Relaxed crystal structures

ZrV2S5 (P4/mmm), relaxed in r2SCAN+rVV10:
{"group": "P4/mmm", "cell": {"a": 3.37, "c": 12.147}, "sites": [["Zr", "1a", 0, 0, 0], ["V", "2h", 0.5, 0.5, 0.3208], ["S", "1d", 0.5, 0.5, 0.5], ["S", "2g", 0, 0, 0.2807], ["S", "2h", 0.5, 0.5, 0.1121]]}

ZrV2S5 (C2), relaxed in r2SCAN+rVV10:
{"group": "C2", "cell": {"a": 22.021, "b": 3.528, "c": 8.123, "beta": 102.81}, "sites": [["Zr", "4c", 0.1999, 0, 0.1124], ["V", "2a", 0, 0.4941, 0], ["V", "2b", 0, 0.0405, 0.5], ["V", "4c", 0.0929, 0.483, 0.3277], ["S", "4c", 0.0156, 0.5211, 0.7129], ["S", "4c", 0.0789, 0.9953, 0.0894], ["S", "4c", 0.1089, 0.9976, 0.5243], ["S", "4c", 0.1847, 0.4998, 0.878], ["S", "4c", 0.2052, 0.5004, 0.3335]]}

ZrV2S5 (C2/m), relaxed in r2SCAN+rVV10:
{"group": "C2/m", "cell": {"a": 6.084, "b": 17.467, "c": 5.76, "beta": 89.53}, "sites": [["V", "2a", 0, 0, 0], ["V", "2c", 0, 0, 0.5], ["Zr", "4g", 0, 0.2032, 0], ["V", "4g", 0, 0.4088, 0], ["S", "4i", 0.3293, 0, 0.2486], ["S", "8j", 0.338, 0.1931, 0.2474], ["S", "8j", 0.3306, 0.4062, 0.2497]]}

ZrV2S5 (C2/m), relaxed in r2SCAN+rVV10:
{"group": "C2/m", "cell": {"a": 11.588, "b": 3.421, "c": 14.506, "beta": 95.6}, "sites": [["Zr", "4i", 0.0235, 0, 0.2668], ["V", "4i", 0.2037, 0, 0.6017], ["V", "4i", 0.2255, 0, 0.9119], ["S", "4i", 0.1402, 0, 0.048], ["S", "4i", 0.1625, 0, 0.4314], ["S", "4i", 0.3102, 0, 0.7548], ["S", "4i", 0.42, 0, 0.1525], ["S", "4i", 0.4404, 0, 0.3807]]}

ZrV2S5 (P21/m), relaxed in r2SCAN+rVV10:
{"group": "P2_1/m", "cell": {"a": 6.123, "b": 3.554, "c": 28.52, "beta": 90.62}, "sites": [["V", "2e", 0.2802, 0.25, 0.9936], ["V", "2e", 0.2384, 0.25, 0.0984], ["V", "2e", 0.2036, 0.25, 0.2001], ["V", "2e", 0.7657, 0.75, 0.195], ["Zr", "2e", 0.2439, 0.25, 0.3954], ["Zr", "2e", 0.744, 0.75, 0.3961], ["S", "2e", 0.5715, 0.25, 0.0513], ["S", "2e", 0.091, 0.75, 0.0437], ["S", "2e", 0.9109, 0.25, 0.145], ["S", "2e", 0.3916, 0.75, 0.1472], ["S", "2e", 0.5734, 0.25, 0.2325], ["S", "2e", 0.0665, 0.75, 0.2454], ["S", "2e", 0.9062, 0.25, 0.3433], ["S", "2e", 0.4088, 0.75, 0.3429], ["S", "2e", 0.5794, 0.25, 0.4485], ["S", "2e", 0.0812, 0.75, 0.4483]]}

ZrV2S5 (P-1), relaxed in r2SCAN+rVV10:
{"group": "P-1", "cell": {"a": 15.2, "b": 7.146, "c": 6.747, "alpha": 57.45, "beta": 85.68, "gamma": 82.44}, "sites": [["V", "2i", -0.0076, 0.2385, -0.0018], ["V", "2i", 0.1773, 0.9782, 0.9727], ["V", "2i", 0.1942, 0.4492, 0.0311], ["V", "2i", 0.1846, 0.7075, 0.5119], ["Zr", "2i", 0.3949, 0.1554, 0.0082], ["Zr", "2i", 0.3918, 0.6483, 0.0054], ["S", "2i", 0.1261, 0.094, 0.2405], ["S", "2i", 0.1308, 0.608, 0.2546], ["S", "2i", 0.3163, 0.7996, 0.2503], ["S", "2i", 0.3258, 0.2841, 0.2722], ["S", "2i", 0.5372, 0.9896, 0.2483], ["S", "2i", 0.536, 0.4854, 0.2539], ["S", "2i", 0.7478, 0.1894, 0.2455], ["S", "2i", 0.7471, 0.6767, 0.2383], ["S", "2i", 0.941, 0.881, 0.2622], ["S", "2i", 0.9353, 0.4086, 0.2155]]}

ZrV2S5 (P-1), relaxed in r2SCAN+rVV10:
{"group": "P-1", "cell": {"a": 15.233, "b": 10.626, "c": 6.692, "alpha": 58.23, "beta": 86.95, "gamma": 84.1}, "sites": [["V", "1a", 0, 0, 0], ["V", "2i", 0.0001, 0.3225, 0.0166], ["V", "2i", 0.1919, 0.1497, 0.9771], ["V", "2i", 0.1896, 0.4414, 0.0003], ["V", "2i", 0.1904, 0.7866, 0.026], ["V", "1g", 0, 0.5, 0.5], ["V", "2i", 0.191, 0.9565, 0.5113], ["Zr", "2i", 0.3963, 0.9256, 0.0057], ["Zr", "2i", 0.3929, 0.27, -0.0022], ["Zr", "2i", 0.3924, 0.5951, 0.0122], ["S", "2i", 0.1297, 0.9046, 0.239], ["S", "2i", 0.1299, 0.2156, 0.2541], ["S", "2i", 0.128, 0.5554, 0.2387], ["S", "2i", 0.3209, 0.0258, 0.2566], ["S", "2i", 0.3207, 0.3563, 0.2549], ["S", "2i", 0.3224, 0.6907, 0.2663], ["S", "2i", 0.5365, 0.8282, 0.2534], ["S", "2i", 0.5359, 0.1626, 0.2521], ["S", "2i", 0.5356, 0.4909, 0.2552], ["S", "2i", 0.7465, 0.9711, 0.2397], ["S", "2i", 0.7489, 0.3004, 0.2341], ["S", "2i", 0.7437, 0.6274, 0.2613], ["S", "2i", 0.9344, 0.0948, 0.2412], ["S", "2i", 0.9373, 0.4392, 0.2365], ["S", "2i", 0.9402, 0.759, 0.249]]}

ZrV2S5 (P-1), relaxed in r2SCAN+rVV10:
{"group": "P-1", "cell": {"a": 6.028, "b": 9.266, "c": 6.943, "alpha": 112.26, "beta": 117.48, "gamma": 70.08}, "sites": [["Zr", "1a", 0, 0, 0], ["Zr", "1g", 0, 0.5, 0.5], ["V", "2i", 0.8226, 0.3929, 0.9867], ["V", "2i", 0.6316, 0.8005, 0.0051], ["S", "2i", 0.449, 0.0429, 0.2308], ["S", "2i", 0.2362, 0.445, 0.2452], ["S", "2i", 0.0379, 0.842, 0.2518], ["S", "2i", 0.817, 0.2544, 0.2363], ["S", "2i", 0.6275, 0.6415, 0.2183]]}

ZrV2S5 (P-1), relaxed in r2SCAN+rVV10:
{"group": "P-1", "cell": {"a": 6.106, "b": 9.308, "c": 6.654, "alpha": 118.58, "beta": 91.2, "gamma": 69.52}, "sites": [["V", "1a", 0, 0, 0], ["V", "1f", 0.5, 0, 0.5], ["Zr", "2i", 0.8185, 0.3913, 0.0103], ["V", "2i", 0.5755, 0.8059, 0.9826], ["S", "2i", 0.2841, 0.0936, 0.244], ["S", "2i", 0.1105, 0.4881, 0.2497], ["S", "2i", 0.8616, 0.9046, 0.2443], ["S", "2i", 0.6936, 0.2876, 0.2569], ["S", "2i", 0.4854, 0.7088, 0.248]]}

ZrV2S5 (P-1), relaxed in r2SCAN+rVV10:
{"group": "P-1", "cell": {"a": 30.343, "b": 7.071, "c": 6.753, "alpha": 57.4, "beta": 85.99, "gamma": 82.9}, "sites": [["V", "2i", 0.1422, 0.2735, 1.0048], ["V", "2i", 0.1434, 0.8324, 0.0158], ["V", "2i", 0.233, 0.0058, 0.9953], ["V", "2i", 0.0533, 0.1016, 0.0215], ["V", "2i", 0.2415, 0.4953, 0.0405], ["V", "2i", 0.0441, 0.5951, 0.9821], ["V", "2i", 0.235, 0.7505, 0.5259], ["V", "2i", 0.0498, 0.3507, 0.5002], ["Zr", "2i", 0.3398, 0.2036, 0.0202], ["Zr", "2i", 0.3398, 0.6953, 0.0174], ["Zr", "2i", 0.4462, 0.9, 0.0068], ["Zr", "2i", 0.4471, 0.3983, 0.0079], ["S", "2i", 0.2069, 0.1389, 0.2522], ["S", "2i", 0.0788, 0.9601, 0.7728], ["S", "2i", 0.2063, 0.6489, 0.2712], ["S", "2i", 0.0801, 0.4564, 0.7455], ["S", "2i", 0.3006, 0.8422, 0.2641], ["S", "2i", 0.3066, 0.33, 0.2875], ["S", "2i", 0.4112, 0.0348, 0.2677], ["S", "2i", 0.4111, 0.534, 0.2662], ["S", "2i", 0.3752, 0.0622, 0.7638], ["S", "2i", 0.3751, 0.5644, 0.7562], ["S", "2i", 0.4819, 0.2648, 0.7462], ["S", "2i", 0.4819, 0.7647, 0.7458], ["S", "2i", 0.0179, 0.2361, 0.2655], ["S", "2i", 0.2698, 0.8588, 0.7616], ["S", "2i", 0.0152, 0.7448, 0.2329], ["S", "2i", 0.269, 0.365, 0.7746], ["S", "2i", 0.1125, 0.9381, 0.2745], ["S", "2i", 0.1738, 0.1672, 0.7453], ["S", "2i", 0.1106, 0.4594, 0.2205], ["S", "2i", 0.1748, 0.6435, 0.8038]]}

ZrV2S5 (P-1), relaxed in r2SCAN+rVV10:
{"group": "P-1", "cell": {"a": 6.179, "b": 17.387, "c": 6.658, "alpha": 75.06, "beta": 63.54, "gamma": 90.48}, "sites": [["V", "2i", 0.2761, 0.0527, -0.0068], ["V", "2i", 0.7137, 0.1297, 0.0301], ["V", "2i", 0.2652, 0.2415, 0.9777], ["V", "2i", 0.0011, 0.1861, 0.4988], ["Zr", "2i", 0.7419, 0.34, -0.0093], ["Zr", "2i", 0.2559, 0.4482, -0.0102], ["S", "2i", 0.4432, 0.0182, 0.2624], ["S", "2i", 0.9724, 0.1225, 0.2287], ["S", "2i", 0.4428, 0.2126, 0.2543], ["S", "2i", 0.9726, 0.3126, 0.2442], ["S", "2i", 0.4586, 0.4198, 0.2534], ["S", "2i", 0.9749, 0.931, 0.2227], ["S", "2i", 0.4411, 0.8308, 0.2536], ["S", "2i", 0.9691, 0.7418, 0.2445], ["S", "2i", 0.4637, 0.6316, 0.2643], ["S", "2i", 0.9681, 0.5278, 0.2518]]}

ZrV2S5 (P-1), relaxed in r2SCAN+rVV10:
{"group": "P-1", "cell": {"a": 15.004, "b": 7.125, "c": 7.831, "alpha": 62.92, "beta": 116.03, "gamma": 83.21}, "sites": [["V", "2i", 0.9996, 0.2497, 0.0002], ["V", "2i", 0.1812, 0.9513, 0.0043], ["V", "2i", 0.1804, 0.4574, -0.0038], ["V", "2i", 0.1977, 0.1967, 0.5068], ["Zr", "2i", 0.3887, 0.1511, 0.0028], ["Zr", "2i", 0.3942, 0.6442, 0.0115], ["S", "2i", 0.1924, 0.0852, 0.2437], ["S", "2i", 0.1928, 0.5743, 0.2447], ["S", "2i", 0.3852, 0.7791, 0.25], ["S", "2i", 0.3814, 0.2801, 0.2461], ["S", "2i", 0.6026, 0.9714, 0.257], ["S", "2i", 0.6016, 0.4763, 0.2485], ["S", "2i", 0.8115, 0.1668, 0.2399], ["S", "2i", 0.8131, 0.6858, 0.2426], ["S", "2i", 0.0013, 0.8807, 0.2379], ["S", "2i", 1.0016, 0.3769, 0.2448]]}

ZrV2S5 (C2/m), relaxed in r2SCAN+rVV10:
{"group": "C2/m", "cell": {"a": 12.069, "b": 7.088, "c": 28.375, "beta": 89.07}, "sites": [["V", "4g", 0, 0.2197, 0], ["V", "4i", 0.2285, 0, 0.9923], ["V", "4i", 0.2523, 0, 0.0961], ["V", "4i", 0.2778, 0, 0.1995], ["V", "4i", 0.7338, 0, 0.1847], ["V", "8j", 0.5039, 0.228, 0.1926], ["V", "4i", 0.7542, 0, 0.2854], ["Zr", "4i", 0.2506, 0, 0.3939], ["Zr", "4i", 0.7516, 0, 0.3996], ["Zr", "8j", 0.0031, 0.2468, 0.3946], ["S", "4i", 0.9256, 0, 0.0544], ["S", "4i", 0.4061, 0, 0.0384], ["S", "8j", 0.168, 0.2404, 0.0469], ["S", "4i", 0.0993, 0, 0.1535], ["S", "4i", 0.5779, 0, 0.1393], ["S", "8j", 0.3367, 0.242, 0.1452], ["S", "4i", 0.9106, 0, 0.2322], ["S", "4i", 0.4297, 0, 0.2461], ["S", "8j", 0.1722, 0.2563, 0.239], ["S", "4i", 0.0865, 0, 0.3399], ["S", "4i", 0.5902, 0, 0.3408], ["S", "8j", 0.3353, 0.2572, 0.3401], ["S", "4i", 0.9203, 0, 0.4495], ["S", "4i", 0.4177, 0, 0.4463], ["S", "8j", 0.1667, 0.2449, 0.4493]]}
